Relaxed structures from a DFT study of one Ru atom on free-standing monolayer GaSe with one Se vacancy in the upper face

They can include metastable forms and reference structures, such as a clean host or a free molecule. Learned potentials proposed many of the starting structures, and made any amorphous part.

A slab (Ga32RuSe31), relaxed in r2SCAN+rVV10:
64
Lattice="15.0029 0 0 -7.5014 12.9929 0 0 0 19" pbc="T T F"
Se 2.389 3.571 6.619
Se 14.764 0.012 7.207
Ru 0.523 2.484 7.249
Se 12.994 3.06 7.409
Se 3.651 0.019 7.624
Se 5.746 3.228 7.574
Se 9.421 3.246 7.607
Se -0.043 6.406 7.612
Se 7.515 6.518 7.573
Se 11.252 6.483 7.638
Se 3.79 6.619 7.595
Se -1.906 9.725 7.598
Se 1.797 9.686 7.566
Se -5.64 9.778 7.61
Se 5.638 9.812 7.591
Se 3.569 12.889 7.573
Se -0.083 12.966 7.6
Ga 3.748 4.327 8.504
Ga 13.01 0.944 8.625
Ga 5.559 1.07 8.748
Ga 9.29 1.064 8.75
Ga 1.814 7.543 8.743
Ga 5.677 7.647 8.749
Ga 3.666 10.752 8.738
Ga 7.511 10.974 8.715
Ga 1.721 1.11 8.755
Ga 0.015 4.215 8.796
Ga 11.295 4.317 8.786
Ga 7.553 4.362 8.752
Ga -1.861 7.565 8.772
Ga 9.36 7.602 8.763
Ga -3.754 10.842 8.764
Ga -0.038 10.799 8.759
Ga 3.65 4.244 10.986
Ga 13.267 0.895 11.083
Ga 1.612 0.863 11.19
Ga 5.55 1.066 11.174
Ga 9.346 1.071 11.177
Ga -0.056 4.299 11.218
Ga 11.266 4.261 11.222
Ga 7.491 4.357 11.176
Ga -1.888 7.565 11.204
Ga 1.819 7.554 11.17
Ga 5.654 7.632 11.171
Ga 9.32 7.627 11.195
Ga -3.776 10.822 11.192
Ga -0.036 10.798 11.197
Ga 3.699 10.779 11.165
Ga 7.452 11.257 11.17
Se 5.549 3.27 12.233
Se 3.732 6.431 12.197
Se 1.813 3.115 12.259
Se 13.145 3.059 12.32
Se 9.349 3.23 12.348
Se 11.22 6.479 12.329
Se 5.663 9.856 12.283
Se 9.257 9.869 12.277
Se -3.866 12.982 12.344
Se -0.048 12.98 12.339
Se 3.792 12.965 12.269
Se -0.03 6.46 12.381
Se 7.478 6.512 12.371
Se -1.915 9.728 12.37
Se 1.841 9.709 12.359
